Relaxed point defects in Nb2O5 (C2/c)

Each is one defect in a periodic cell, named by the atoms that it adds and removes. Nearby atoms may have rearranged, and its site needn't be the most stable one. Unless it was free, the lattice is the bulk crystal's, which may come from another functional.

One interstitial He atom (HeNb20O50), relaxed in r2SCAN with the lattice free:
71
Lattice="-6.3949 -7.3619 -0.0363 7.7858 -2.4696 -5.3809 20.612 -12.3171 -5.3124" pbc="T T T"
O 24.451 -17.579 -10.027
Nb 19.871 -20.952 -9.4
O 21.667 -16.667 -9.39
Nb 19.856 -16.025 -9.407
Nb 23.478 -16.053 -9.312
O 18.878 -17.566 -8.747
O 18.845 -12.664 -8.744
O 16.39 -16.977 -8.193
O 16.345 -12.062 -8.156
O 22.767 -14.515 -8.129
O 19.856 -15.036 -7.91
O 19.825 -10.154 -7.915
O 17.367 -19.342 -7.362
O 17.351 -14.429 -7.351
O 17.346 -9.519 -7.349
O 14.572 -15.439 -6.759
Nb 12.738 -15.988 -6.74
Nb 16.383 -15.988 -6.688
Nb 9.961 -13.504 -6.715
Nb 19.157 -13.499 -6.702
O 8.163 -12.833 -6.726
O 20.959 -12.849 -6.686
Nb 16.348 -11.055 -6.667
Nb 12.734 -11.012 -6.744
O 14.552 -10.402 -6.695
Nb 12.763 -6.118 -6.72
He 14.008 -13.476 -6.253
O 11.773 -14.423 -6.07
O 5.356 -11.951 -6.096
O 11.749 -9.48 -6.076
O 18.191 -11.962 -6.031
O 15.684 -17.506 -5.473
O 9.266 -15.032 -5.517
O 9.252 -10.102 -5.499
O 9.242 -5.191 -5.507
O 15.752 -12.535 -5.399
O 6.357 -9.579 -5.3
O 6.34 -4.653 -5.273
O 12.773 -16.957 -5.229
O 12.704 -11.985 -5.231
O 12.754 -7.124 -5.226
O 10.244 -12.65 -4.672
O 3.833 -10.175 -4.734
O 10.245 -7.724 -4.68
O 16.679 -10.184 -4.636
Nb 5.652 -11.097 -4.089
O 1.053 -9.297 -4.065
Nb 5.659 -6.17 -4.058
Nb 9.265 -16.028 -4.017
O 7.45 -11.751 -4.02
Nb 9.256 -11.113 -4.007
O 13.862 -9.32 -4.007
Nb 12.062 -8.662 -4.036
Nb 2.851 -8.643 -4.042
O 7.452 -6.842 -4.027
Nb 9.254 -6.191 -4.015
O 4.663 -12.626 -3.392
O 4.638 -7.685 -3.393
O 4.674 -2.805 -3.358
O 2.164 -12.024 -2.833
O 2.142 -7.106 -2.831
O 5.618 -10.011 -2.659
O -0.732 -7.628 -2.6
O 5.661 -5.178 -2.556
O 3.151 -9.485 -2.005
O 3.157 -4.574 -2.001
Nb -1.435 -6.098 -1.402
O 0.359 -5.432 -1.365
Nb 2.146 -6.11 -1.336
Nb 2.141 -1.184 -1.334
O -2.43 -4.572 -0.714
